Relaxed surfaces of Mg2NbN3 (Cmc21)

Miller indices refer to the conventional cell with roughly a = 10.1 Å, b = 6.0 Å, c = 5.2 Å. A slab's termination, or an adsorbate's site, needn't be the most stable one. Unless it was free, the lattice is the bulk crystal's, which may come from another functional.

A (100) slab (12 Mg, 18 N and 6 Nb atoms), relaxed in r2SCAN:
36
Lattice="5.2201 0 0 0 5.9666 0 0 0 28.3371" pbc="T T F"
N 4.676 1.035 7.545
N 2.066 4.932 7.545
Mg 2.673 0.868 7.57
Mg 0.063 5.099 7.57
Nb 5.208 1.978 9.081
N 1.986 2.064 9.09
N 4.596 3.902 9.09
Nb 2.598 3.988 9.081
N 4.709 1.056 10.676
N 2.099 4.91 10.676
Mg 2.603 0.96 10.825
Mg 5.213 5.006 10.825
Mg 5.215 2.019 12.451
Mg 2.605 3.947 12.451
N 2.098 1.936 12.59
N 4.708 4.03 12.59
N 4.596 0.904 14.169
Nb 2.606 1.007 14.169
Nb 5.216 4.959 14.169
N 1.986 5.063 14.169
N 2.098 1.936 15.747
N 4.708 4.03 15.747
Mg 5.215 2.019 15.886
Mg 2.605 3.947 15.886
Mg 2.603 0.96 17.512
Mg 5.213 5.006 17.512
N 4.709 1.056 17.661
N 2.099 4.91 17.661
N 1.986 2.064 19.248
N 4.596 3.902 19.248
Nb 5.208 1.978 19.257
Nb 2.598 3.988 19.257
Mg 2.673 0.868 20.767
N 4.676 1.035 20.792
N 2.066 4.932 20.792
Mg 0.063 5.099 20.767

A (112) slab (20 Mg, 30 N and 10 Nb atoms), relaxed in r2SCAN with the first 24 atoms held:
60
Lattice="5.8788 0 0 -0.177 11.5316 0 0 0 26.2746" pbc="T T F"
Mg 4.994 0.174 10.923
Mg 3.913 5.873 10.956
N 3.906 9.794 11.198
N 5.05 4.159 11.259
Nb 1.002 4.389 11.71
Mg 1.865 10.155 11.71
N 1.972 2.64 11.903
N 0.829 8.377 12.045
Mg 4.014 2.839 12.496
Nb 4.877 8.606 12.497
N 3.988 6.948 12.77
N 4.919 1.004 12.861
Mg 1.966 7.121 13.25
Mg 1.062 1.289 13.283
N 1.056 5.209 13.525
N 2.022 11.107 13.586
Mg 4.893 5.571 14.037
Nb 3.853 11.337 14.038
N 4.823 9.587 14.23
N 3.857 3.793 14.372
Nb 2.026 4.022 14.824
Mg 0.986 9.787 14.824
N 1.137 2.364 15.097
N 1.891 7.951 15.188
N 0.636 5.822 7.78
Nb 4.77 6.193 7.826
N 3.889 4.631 8.221
Mg 5.285 0.889 8.32
N 4.899 10.401 8.296
Mg 1.882 4.429 8.523
N 0.889 2.526 8.815
Mg 0.922 10.182 8.825
N 2.179 8.716 8.853
Nb 3.942 9.071 9.322
Mg 4.895 3.339 9.395
N 4.8 7.286 9.519
Mg 1.06 7.158 9.605
N 3.905 1.506 9.679
Nb 2.024 1.652 10.11
N 0.981 11.501 10.419
N 1.909 5.496 10.517
Mg 4.981 2.416 15.478
Mg 3.894 8.245 15.462
N 4.086 0.596 15.862
N 4.992 6.56 16.12
Mg 2.067 0.89 16.373
Nb 1.081 6.717 16.409
N 2.022 4.916 16.586
Mg 4.049 4.89 16.726
N 0.807 10.714 16.713
Nb 4.856 10.981 17.199
N 3.936 9.298 17.385
N 4.978 3.328 17.544
Mg 1.088 3.37 17.537
Mg 1.948 9.311 17.611
Mg 4.978 7.768 17.987
N 1.067 7.568 18.08
N 2.339 1.973 18.167
Nb 4.051 2.136 18.745
N 4.885 0.473 18.827

A (010) slab (16 Mg, 24 N and 8 Nb atoms), relaxed in r2SCAN:
48
Lattice="5.2201 0 0 0 10.1311 0 0 0 24.9065" pbc="T T F"
Nb 0.015 0 7.454
N 1.839 0 7.452
N 2.075 3.483 7.608
N 2.075 6.648 7.608
Mg 0.096 3.342 7.74
Mg 0.096 6.79 7.74
N 4.689 1.548 8.408
N 4.689 8.583 8.408
Mg 2.574 1.673 8.452
Nb 2.614 5.066 8.459
Mg 2.574 8.458 8.452
N 4.633 5.066 8.578
Mg 5.218 1.692 10.449
N 1.999 5.066 10.408
Mg 5.218 8.439 10.449
N 2.098 1.57 10.504
Nb 0.027 5.066 10.509
N 2.098 8.561 10.504
Nb 2.604 0 11.438
N 4.722 3.474 11.408
N 4.722 6.657 11.408
N 4.595 0 11.549
Mg 2.614 3.342 11.477
Mg 2.614 6.789 11.477
N 1.985 0 13.358
Mg 0.004 3.342 13.429
Mg 0.004 6.789 13.429
Nb 5.214 0 13.468
N 2.112 3.474 13.499
N 2.112 6.657 13.499
N 4.708 1.57 14.402
Nb 2.637 5.066 14.397
N 4.708 8.561 14.402
Mg 2.608 1.692 14.457
N 4.609 5.066 14.498
Mg 2.608 8.439 14.457
N 2.023 5.066 16.329
Nb 0.004 5.066 16.448
N 2.079 1.548 16.499
Mg 5.184 1.673 16.455
Mg 5.184 8.458 16.455
N 2.079 8.583 16.499
Mg 2.706 3.342 17.166
Mg 2.706 6.79 17.166
N 4.685 3.483 17.299
N 4.685 6.648 17.299
Nb 2.625 0 17.452
N 4.449 0 17.455

A (111) slab (12 Mg, 18 N and 6 Nb atoms), relaxed in r2SCAN with the first 12 atoms held:
36
Lattice="5.8788 0 0 2.8509 7.3268 0 0 0 25.2693" pbc="T T F"
Mg 4.014 6.883 11.053
N 4.083 2.13 11.276
Mg 2.042 2.635 11.646
N 4.919 5.258 11.982
Mg 6.94 5.663 12.292
N 1.006 1.055 12.529
Nb 5.054 1.416 12.885
N 2.199 4.133 13.123
Nb 4.03 4.495 13.478
N 7.016 7.258 13.67
Mg 2.143 0.248 14.07
N 5 2.897 14.216
Mg 5.069 3.557 7.617
N 6.563 5.036 7.625
Mg 4.991 6.167 8.182
N 5.046 1.683 8.337
N 3.78 4.627 8.725
Mg 1.048 1.873 8.94
Nb 7.772 4.956 9.093
N 2.239 0.394 9.407
Nb 4.099 0.845 9.749
N 6.998 3.517 10.093
Mg 4.924 3.871 10.447
N 7.83 6.541 10.42
Mg 7.061 3.302 14.818
N 4.125 5.838 14.897
Mg 7.949 6.396 15.23
N 2.02 1.588 15.714
Mg 4.01 2.125 15.993
N 7.027 4.864 16.316
N 5.215 0.612 16.612
Nb 5.115 5.212 16.578
Nb 1.001 0.936 17.187
N 4.175 3.746 17.211
Mg 2.655 5.045 17.639
N 4.362 6.521 17.845

A (113) slab (28 Mg, 42 N and 14 Nb atoms), relaxed in r2SCAN with the first 32 atoms held:
84
Lattice="5.8788 0 0 2.6739 16.2831 0 0 0 26.0268" pbc="T T F"
N 0.829 4.797 11.031
Mg 1.865 6.604 10.953
Mg 3.736 13.888 11.244
N 4.873 12.148 11.298
N 3.988 3.279 11.544
Nb 4.877 4.958 11.511
N 1.795 10.552 11.718
Nb 6.704 12.311 11.778
N 1.056 1.45 12.043
Mg 1.966 3.381 12.044
Mg 3.837 10.665 12.335
N 4.742 8.795 12.433
Mg 4.893 1.735 12.601
N 6.531 16.21 12.679
N 2.022 7.278 12.946
Mg 6.763 9.018 12.892
Nb 2.026 0.089 13.159
N 3.811 14.692 13.192
N 4.823 5.682 13.367
Nb 3.853 7.441 13.426
N 6.757 12.863 13.692
Mg 7.668 14.795 13.692
Mg 0.986 5.795 13.983
N 1.891 3.926 14.081
Mg 4.716 13.148 14.25
N 3.68 11.34 14.327
Mg 3.913 4.148 14.54
N 5.05 2.408 14.594
N 6.839 9.822 14.841
Nb 7.727 11.502 14.807
N 1.972 0.812 15.015
Nb 1.002 2.571 15.074
N 4.938 7.323 7.653
N 6.422 14.417 7.776
Mg 7.397 16.125 7.889
Mg 5.198 9.29 8.012
N 2.192 5.489 8.095
Mg 6.839 6.978 8.085
Nb 4.608 14.661 8.181
N 3.764 13.08 8.36
Nb 3.989 5.83 8.528
N 4.914 4.188 8.677
N 6.613 10.963 8.684
Mg 7.554 12.889 8.659
Mg 1.041 4.059 8.979
N 1.943 2.193 9.184
N 3.738 9.755 9.362
Mg 4.715 11.57 9.363
Mg 3.95 2.613 9.543
N 5.02 0.755 9.583
N 6.838 8.151 9.825
Nb 1.855 9.848 9.805
N 4.622 15.422 10.014
Nb 1.021 0.915 10.114
Mg 4.78 8.235 10.447
N 3.901 6.381 10.519
N 7.576 13.647 10.741
Mg 6.666 15.514 10.683
N 3.911 7.967 15.348
Mg 4.792 9.876 15.278
Mg 3.987 0.851 15.52
N 7.632 15.392 15.814
Mg 1.883 8.224 15.898
N 6.688 6.465 15.976
N 4.83 13.77 16.218
Mg 3.791 15.498 16.197
N 3.957 4.922 16.5
Nb 4.856 6.651 16.514
Mg 1.968 5.022 16.69
N 7.719 12.118 16.666
Nb 6.701 13.932 16.802
N 1.032 3.209 17.02
Mg 3.844 12.239 16.992
Mg 4.846 3.265 17.141
N 4.768 10.465 17.427
Mg 6.775 10.516 17.445
N 3.785 1.612 17.612
N 2.149 9.015 17.838
N 1.062 0.342 18.014
Nb 1.984 1.849 18.141
Mg 7.605 16.232 18.103
N 4.716 7.431 18.256
Nb 3.863 9.1 18.421
N 6.788 14.489 18.511

A (011) slab (24 Mg, 36 N and 12 Nb atoms), relaxed in r2SCAN with the first 27 atoms held:
72
Lattice="7.9278 0 0 0 10.1311 0 0 0 26.3867" pbc="T T F"
N 4.066 5.066 11.139
N 4.034 1.578 11.319
N 4.034 8.553 11.319
Mg 0.464 3.353 11.647
Mg 0.464 6.779 11.647
Nb 0.432 0 11.675
N 7.327 1.578 11.905
N 7.145 5.066 11.914
N 7.327 8.553 11.905
Nb 3.668 0 12.312
Mg 3.636 3.353 12.339
Mg 3.636 6.779 12.339
N 1.821 0 13.104
N 1.788 3.487 13.283
N 1.788 6.644 13.283
Mg 6.146 1.713 13.611
Nb 6.115 5.066 13.64
Mg 6.146 8.418 13.611
N 4.899 0 13.878
N 5.082 3.487 13.87
N 5.082 6.644 13.87
Mg 1.391 1.713 14.304
Nb 1.423 5.066 14.276
Mg 1.391 8.418 14.304
N 7.504 5.066 15.068
N 7.471 1.578 15.247
N 7.471 8.553 15.247
N 7.635 1.509 7.331
N 7.635 8.622 7.331
Nb 5.19 0 7.821
Mg 4.853 3.315 7.943
Mg 4.853 6.816 7.943
N 4.125 1.486 8.118
N 3.87 5.066 8.136
N 4.125 8.645 8.118
Nb 0.143 0 8.315
Mg 0.135 3.039 8.528
Mg 0.135 7.092 8.528
N 6.348 0 9.415
N 6.304 3.487 9.385
N 6.304 6.644 9.385
Mg 2.757 1.656 9.644
Nb 2.712 5.066 9.64
Mg 2.757 8.475 9.644
N 1.649 3.443 9.839
N 1.649 6.688 9.839
N 1.487 0 9.971
Nb 5.886 5.066 10.333
Mg 5.868 1.706 10.378
Mg 5.868 8.425 10.378
Nb 3.811 0 15.532
Mg 3.845 3.474 15.471
Mg 3.845 6.657 15.471
N 2.625 5.066 15.814
N 2.891 1.638 16
N 2.891 8.493 16
Nb 7.038 0 16.27
Mg 7.062 3.418 16.255
Mg 7.062 6.713 16.255
N 5.076 0 17.058
Mg 1.191 1.743 17.23
N 5.194 3.534 17.157
N 5.194 6.597 17.157
Mg 1.191 8.389 17.23
Mg 4.399 1.817 17.599
Nb 1.684 5.066 17.648
Mg 4.399 8.314 17.599
N 0.344 0 17.653
N 0.601 3.551 17.701
N 0.601 6.58 17.701
Nb 4.991 5.066 18.27
N 3.293 5.066 18.914

A (131) slab (24 Mg, 36 N and 12 Nb atoms), relaxed in r2SCAN with the first 27 atoms held:
72
Lattice="7.8619 0 0 3.0616 10.9779 0 0 0 25.5254" pbc="T T F"
Nb 3.413 4.963 10.751
N 4.249 8.948 10.823
Mg 8.056 5.521 11.046
N 8.81 9.348 11.263
Mg 1.27 2.467 11.395
N 2.132 6.267 11.544
Nb 5.911 3.025 11.69
N 6.776 7.002 11.832
Mg 9.986 10.899 12.013
N 7.618 3.765 12.082
Mg 3.736 0.538 12.256
N 4.551 4.351 12.291
Nb 7.809 8.412 12.579
N 5.584 1.419 12.651
Mg 4.59 8.97 12.874
N 2.283 1.819 13.091
Mg 5.666 5.916 13.223
N 6.528 9.715 13.372
Nb 2.445 6.474 13.518
N 3.31 10.451 13.66
Mg 3.458 3.37 13.841
N 4.152 7.214 13.91
Mg 8.132 3.987 14.084
N 8.947 7.8 14.119
Nb 1.281 0.883 14.407
N 2.118 4.868 14.479
Mg 5.924 1.441 14.702
N 7.42 3.023 7.743
Mg 9.816 9.916 7.667
Nb 8.018 7.189 8.006
N 3.639 10.839 8.13
N 5.474 0.373 8.27
N 9.779 7.972 8.279
Mg 3.896 7.551 8.364
Mg 1.1 3.945 8.538
Mg 6.094 4.458 8.736
N 6.716 8.298 8.656
Nb 6.978 1.486 8.752
N 7.861 5.621 8.989
Mg 3.911 1.871 9.296
N 4.509 5.915 9.397
Mg 7.603 10.026 9.581
N 5.584 2.834 9.809
N 2.472 3.515 9.934
Nb 4.41 10.676 9.879
N 3.122 0.339 10.276
Mg 5.67 7.486 10.295
Mg 2.349 8.12 10.549
N 7.944 1.025 10.558
N 6.606 5.402 15.03
Mg 10.149 9.273 14.973
N 7.877 2.154 15.164
Nb 6.941 9.915 15.341
N 4.638 2.957 15.471
Mg 7.868 6.864 15.825
Mg 4.947 7.293 15.776
N 8.682 10.613 15.755
N 2.544 0.271 15.894
N 6.517 8.409 16.343
Nb 5.604 4.378 16.365
Mg 2.361 4.712 16.511
Mg 3.431 1.928 16.69
N 3.21 8.717 16.865
N 4.196 5.8 17.077
Nb 8.131 2.312 17.237
N 9.276 6.441 17.249
Mg 4.592 10.184 17.292
Mg 9.712 10.35 17.431
N 1.981 3.015 17.452
N 6.702 3.597 17.652
Nb 2.967 7.073 17.837
N 0.206 0.559 18.02

A (101) slab (20 Mg, 30 N and 10 Nb atoms), relaxed in r2SCAN with the first 20 atoms held:
60
Lattice="5.9666 0 0 0 11.3968 0 0 0 25.8691" pbc="T T F"
Nb 3.992 2.39 11.246
Nb 4.958 8.089 11.246
N 4.92 0.755 11.519
N 4.029 6.453 11.519
Mg 0.966 0.867 12.03
Mg 2.018 6.566 12.03
N 1.046 4.757 12.393
N 1.937 10.455 12.393
Mg 5.001 5.108 12.781
Mg 3.949 10.807 12.781
N 3.887 3.302 13.015
N 5.063 9 13.015
Nb 1.975 3.586 13.567
Nb 1.008 9.284 13.567
N 1.046 1.95 13.839
N 1.937 7.649 13.839
Mg 5.001 2.063 14.35
Mg 3.949 7.761 14.35
N 4.029 0.254 14.713
N 4.92 5.952 14.713
N 0.865 2.511 7.805
N 2.119 8.21 7.805
Mg 0.556 4.483 7.927
Mg 2.427 10.181 7.927
N 3.612 0.603 8.292
Mg 4.933 2.115 8.255
N 5.337 6.301 8.292
Mg 4.017 7.813 8.255
Nb 1.883 1.31 8.905
Nb 1.101 7.009 8.905
N 1.974 5.328 9.211
N 1.009 11.027 9.211
Mg 3.999 5.302 9.688
Mg 4.951 11 9.688
N 4.93 3.475 9.928
N 4.02 9.174 9.928
Mg 1.003 3.91 10.541
Mg 1.98 9.609 10.541
N 2.099 2.134 10.733
N 0.884 7.832 10.733
Mg 1.982 0.593 15.111
Mg 1.002 6.291 15.111
N 2.072 4.484 15.296
N 0.911 10.183 15.296
Nb 3.957 4.803 15.935
Nb 4.993 10.502 15.935
N 4.899 3.162 16.145
N 4.051 8.86 16.145
Mg 0.931 3.314 16.727
Mg 2.052 9.013 16.727
N 1.904 1.49 17.033
N 1.08 7.188 17.033
Mg 3.902 1.678 17.075
Mg 5.048 7.376 17.075
N 5.109 0.143 17.587
N 3.841 5.841 17.587
Nb 0.959 0.388 18.29
N 1.26 4.51 18.341
Nb 2.024 6.087 18.29
N 1.723 10.209 18.341

A (113) slab (28 Mg, 42 N and 14 Nb atoms), relaxed in r2SCAN with the first 32 atoms held:
84
Lattice="5.8788 0 0 2.6739 16.2831 0 0 0 26.0521" pbc="T T F"
Mg 6.688 15.534 10.978
N 7.593 13.665 11.076
Mg 1.865 6.604 11.244
N 0.829 4.797 11.322
Mg 3.736 13.888 11.535
N 4.873 12.148 11.589
N 3.988 3.279 11.835
Nb 4.877 4.958 11.802
N 1.795 10.552 12.01
Nb 6.704 12.311 12.069
N 1.056 1.45 12.335
Mg 1.966 3.381 12.335
Mg 3.837 10.665 12.626
N 4.742 8.795 12.724
Mg 4.893 1.735 12.893
N 6.531 16.21 12.97
N 2.022 7.278 13.237
Mg 6.763 9.018 13.183
Nb 2.026 0.089 13.45
N 3.811 14.692 13.484
N 4.823 5.682 13.658
Nb 3.853 7.441 13.717
N 6.757 12.863 13.983
Mg 7.668 14.795 13.983
Mg 0.986 5.795 14.274
N 1.891 3.926 14.372
Mg 4.716 13.148 14.541
N 3.68 11.34 14.618
Mg 3.913 4.148 14.831
N 5.05 2.408 14.886
N 6.839 9.822 15.132
Nb 7.727 11.502 15.099
N 3.753 16.147 7.52
Mg 1.696 1.669 7.582
N 4.945 7.333 7.962
Mg 7.762 15.933 8.141
N 6.485 14.455 8.165
N 2.196 5.5 8.338
Mg 5.171 9.326 8.281
Mg 6.862 7.016 8.365
Nb 4.666 14.722 8.517
N 3.688 13.127 8.708
Nb 3.999 5.815 8.792
N 4.924 4.161 8.897
Mg 7.551 12.891 8.897
N 6.586 10.938 8.976
Mg 1.038 4.159 9.35
N 1.967 2.3 9.41
N 3.723 9.758 9.647
Mg 4.673 11.626 9.622
N 5.054 0.75 9.922
Mg 3.999 2.587 9.852
N 6.844 8.138 10.136
Nb 1.843 9.847 10.09
Nb 1.023 0.905 10.392
N 4.636 15.481 10.47
Mg 4.774 8.23 10.709
N 3.9 6.362 10.795
N 1.967 0.789 15.301
Nb 1.02 2.538 15.36
Mg 4.795 9.835 15.549
N 3.915 7.968 15.641
Mg 3.98 0.879 15.927
N 7.569 15.269 16.073
Mg 1.9 8.189 16.199
N 6.694 6.45 16.282
Mg 3.754 15.569 16.492
N 4.908 13.793 16.552
N 3.961 4.949 16.787
Nb 4.862 6.651 16.811
Mg 1.958 4.946 16.948
N 7.692 12.24 17.006
Nb 6.705 13.966 17.046
Mg 3.87 12.182 17.205
N 1.019 3.143 17.295
Mg 4.864 3.278 17.425
N 4.798 10.488 17.683
Mg 6.782 10.506 17.728
N 3.738 1.701 17.816
N 2.168 9.045 18.103
N 1.327 0.171 18.276
Nb 2.027 1.775 18.479
N 4.718 7.465 18.558
Nb 3.88 9.125 18.71

A (023) slab (28 Mg, 42 N and 14 Nb atoms), relaxed in r2SCAN with the first 40 atoms held:
84
Lattice="10.1311 0 0 5.0655 10.361 0 0 0 25.7076" pbc="T T F"
N 5.066 5.727 10.644
Mg 6.779 7.002 10.618
Nb 10.131 6.965 10.64
Mg 13.484 7.002 10.618
N 8.553 5.908 10.67
N 11.709 5.908 10.67
N 10.131 0.274 10.802
N 3.487 0.208 10.972
N 6.644 0.208 10.972
Mg 6.779 9.985 11.899
Nb 10.131 10.022 11.878
Mg 13.484 9.985 11.899
N 10.131 3.15 12.147
Nb 5.066 4.388 12.143
Mg 8.418 4.425 12.121
Mg 11.844 4.425 12.121
N 3.487 3.331 12.173
N 6.644 3.331 12.173
N 10.131 8.058 12.305
N 6.644 7.992 12.475
N 13.618 7.992 12.475
Nb 5.066 7.445 13.381
Mg 8.418 7.408 13.402
Mg 11.844 7.408 13.402
N 5.066 0.573 13.65
Mg 3.353 1.848 13.624
Mg 6.779 1.848 13.624
Nb 10.131 1.811 13.646
N 1.578 0.754 13.676
N 8.553 0.754 13.676
N 5.066 5.481 13.808
N 8.553 5.415 13.979
N 11.709 5.415 13.979
Mg 3.353 4.831 14.905
Mg 6.779 4.831 14.905
Nb 10.131 4.868 14.884
Mg 6.779 9.632 15.127
Nb 10.131 9.595 15.149
Mg 13.484 9.632 15.127
N 5.066 8.357 15.153
Nb 5.066 1.794 7.606
N 10.131 0.453 7.768
N 3.577 0.732 7.755
N 6.554 0.732 7.755
Mg 1.726 1.422 7.875
Mg 8.405 1.422 7.875
N 3.373 5.518 8.045
N 6.758 5.518 8.045
Mg 7.815 7.216 8.056
Mg 12.447 7.216 8.056
Nb 5.066 4.989 8.793
N 10.131 8.04 8.942
N 6.771 8.525 9.135
N 13.491 8.525 9.135
Nb 5.066 9.493 9.101
N 5.066 3.014 9.188
Mg 8.095 4.586 9.192
Mg 12.167 4.586 9.192
Mg 8.566 9.611 9.159
Mg 11.696 9.611 9.159
N 1.612 2.695 9.465
N 8.519 2.695 9.465
Mg 3.424 2.187 10.412
Mg 6.707 2.187 10.412
Nb 10.131 2.193 10.407
N 8.558 8.539 15.135
N 11.705 8.539 15.135
N 10.131 2.822 15.305
N 3.505 2.823 15.459
N 6.626 2.823 15.459
Mg 1.737 2.064 16.117
Mg 8.394 2.064 16.117
Nb 5.066 2.336 16.429
Mg 8.413 6.87 16.37
Mg 11.849 6.87 16.37
N 10.131 5.842 16.468
N 5.066 0.521 16.647
N 3.505 6.015 16.563
N 6.626 6.015 16.563
Nb 5.066 7.051 16.728
N 1.481 0.299 16.96
N 8.65 0.299 16.96
Nb 5.066 10.161 17.97
N 5.066 8.307 18.243

A (041) slab (32 Mg, 48 N and 16 Nb atoms), relaxed in r2SCAN with the first 36 atoms held:
96
Lattice="10.1311 0 0 5.0655 10.858 0 0 0 26.4996" pbc="T T F"
Mg 1.713 1.134 11.332
Nb 5.066 1.146 11.291
Mg 8.418 1.134 11.332
N 10.131 5.863 11.524
N 3.487 5.933 11.693
N 6.644 5.933 11.693
N 1.578 3.178 11.832
N 8.553 3.178 11.832
N 5.066 3.03 11.938
Nb 10.131 8.94 12.513
Mg 6.779 8.951 12.472
Mg 13.484 8.951 12.472
Nb 5.066 6.165 12.725
Mg 8.418 6.153 12.766
Mg 11.844 6.153 12.766
N 5.066 0.024 12.958
N 1.578 0.094 13.127
N 8.553 0.094 13.127
N 8.553 8.198 13.267
N 11.709 8.198 13.267
N 5.066 8.049 13.373
Mg 1.713 3.112 13.906
Nb 5.066 3.101 13.947
Mg 8.418 3.112 13.906
Mg 3.353 0.314 14.2
Mg 6.779 0.314 14.2
Nb 10.131 0.326 14.159
N 5.066 5.043 14.393
N 8.553 5.113 14.561
N 11.709 5.113 14.561
N 3.487 2.359 14.701
N 6.644 2.359 14.701
N 10.131 2.21 14.807
Mg 8.418 8.132 15.34
Mg 11.844 8.132 15.34
Nb 5.066 8.121 15.381
N 1.511 0.806 7.861
N 8.62 0.806 7.861
Nb 5.066 4.694 8.213
Nb 10.131 1.718 8.429
Mg 8.428 4.805 8.471
Mg 11.834 4.805 8.471
Mg 3.042 1.853 8.601
Mg 7.089 1.853 8.601
N 3.451 3.833 8.847
N 6.68 3.833 8.847
N 5.066 6.406 8.785
N 8.537 6.726 8.915
N 11.726 6.726 8.915
N 10.131 3.757 8.985
Nb 5.066 9.882 9.547
Mg 8.361 9.744 9.758
Mg 11.901 9.744 9.758
Mg 3.402 6.982 9.869
Mg 6.729 6.982 9.869
Nb 10.131 7.022 9.863
N 3.49 0.849 10.268
N 6.641 0.849 10.268
N 10.131 0.784 10.285
N 6.568 9.04 10.32
N 13.694 9.04 10.32
N 10.131 8.949 10.47
Mg 3.366 3.949 11.055
Mg 6.765 3.949 11.055
Nb 10.131 3.92 11.063
Mg 3.344 5.302 15.577
Mg 6.787 5.302 15.577
Nb 10.131 5.367 15.606
N 5.066 10.065 15.854
N 8.548 10.143 15.967
N 11.715 10.143 15.967
N 10.131 7.213 16.173
N 3.519 7.359 16.169
N 6.612 7.359 16.169
Mg 3.361 2.211 16.797
Mg 6.77 2.211 16.797
Nb 10.131 2.231 16.837
Mg 6.836 10.504 16.903
Mg 13.427 10.504 16.903
Nb 10.131 10.48 17.111
N 10.131 4.176 17.229
N 3.472 4.277 17.36
N 6.659 4.277 17.36
N 1.583 1.524 17.538
N 8.549 1.524 17.538
N 5.066 1.488 17.654
Mg 3.411 6.674 18.17
Mg 6.721 6.674 18.17
Mg 8.46 4.485 18.296
Mg 11.802 4.485 18.296
Nb 10.131 7.308 18.269
Nb 5.066 4.205 18.404
N 10.131 9.223 18.563
N 8.565 6.4 18.826
N 11.697 6.4 18.826
N 5.066 5.918 19.068

A (130) slab (24 Mg, 36 N and 12 Nb atoms), relaxed in r2SCAN:
72
Lattice="5.2201 0 0 0 15.4867 0 0 0 26.6685" pbc="T T F"
Nb 0.018 14.578 7.486
N 1.871 14.608 7.461
N 4.704 12.936 8.184
N 2.07 2.586 8.279
Mg 0.086 2.407 8.365
Mg 2.664 12.997 8.352
N 4.695 0.503 8.665
Mg 2.578 0.649 8.733
N 2.071 5.706 8.875
Mg 0.087 5.835 9.016
Nb 2.611 3.989 9.406
Nb 0.011 9.231 9.391
N 1.849 9.228 9.369
N 4.633 3.965 9.517
Mg 2.572 7.361 10.002
N 4.692 7.497 9.982
Mg 0.026 12.443 10.11
N 2.106 12.547 10.225
Mg 5.217 0.299 10.711
N 4.705 10.515 10.665
Mg 2.582 10.599 10.744
N 2.109 0.158 10.757
N 2.001 3.625 11.324
Nb 0.029 3.607 11.416
Nb 2.617 13.946 11.418
N 4.604 13.924 11.502
N 4.729 1.87 12.004
Mg 5.217 6.948 11.96
Mg 2.615 1.73 12.055
N 2.1 7.062 12.054
N 4.728 5.013 12.593
Mg 2.614 5.13 12.69
N 2.1 10.145 12.714
Mg 0.004 10.29 12.663
Nb 2.611 8.411 13.283
N 1.992 13.591 13.287
N 4.603 8.388 13.381
Nb 0.001 13.569 13.385
Mg 0.003 1.363 13.978
Mg 2.614 11.69 14.006
N 4.71 11.835 13.954
N 2.118 1.481 14.075
Mg 0.005 4.763 14.614
N 4.71 14.918 14.615
N 2.119 4.623 14.664
Mg 2.607 15.031 14.708
N 1.994 8.056 15.167
Nb 2.639 2.886 15.252
N 4.611 2.868 15.344
Nb 0.007 8.034 15.251
N 4.719 6.335 15.911
Mg 5.192 11.381 15.924
Mg 2.607 6.194 15.957
N 2.095 11.465 16.003
N 4.716 9.433 16.443
Mg 2.636 9.537 16.558
N 2.082 14.482 16.687
Mg 5.182 14.618 16.667
N 2.023 2.529 17.151
Nb 0.001 2.504 17.263
Nb 2.621 12.749 17.278
N 4.459 12.752 17.3
Mg 2.697 0.658 17.653
N 4.681 0.787 17.794
Mg 5.188 5.844 17.935
N 2.085 5.99 18.004
Mg 2.696 4.086 18.303
Mg 0.054 8.983 18.317
N 4.68 3.907 18.389
N 2.094 9.044 18.485
Nb 2.628 7.401 19.182
N 4.481 7.372 19.208
